Relaxed surfaces of CsSc3Te4 (R-3m)

Miller indices refer to the conventional cell with roughly a = 4.2 Å, c = 47.5 Å. A slab's termination, or an adsorbate's site, needn't be the most stable one. Unless it was free, the lattice is the bulk crystal's, which may come from another functional.

A (0001) slab (2 Cs, 6 Sc and 8 Te atoms), relaxed in r2SCAN+rVV10:
16
Lattice="4.2175 0 0 0 7.305 0 0 0 31.9437" pbc="T T F"
Cs 0 0.04 8.4
Te 2.109 1.255 11.021
Te 0 4.829 10.965
Sc 2.109 6.063 12.549
Sc 0 2.455 12.616
Te 2.109 3.659 14.314
Te 0 7.297 14.293
Sc 2.109 1.218 15.972
Sc 0 4.87 15.972
Te 2.109 6.081 17.629
Te 0 2.443 17.651
Sc 0 7.285 19.328
Sc 2.109 3.677 19.394
Te 2.109 1.18 20.922
Te 0 4.911 20.979
Cs 0 2.395 23.543
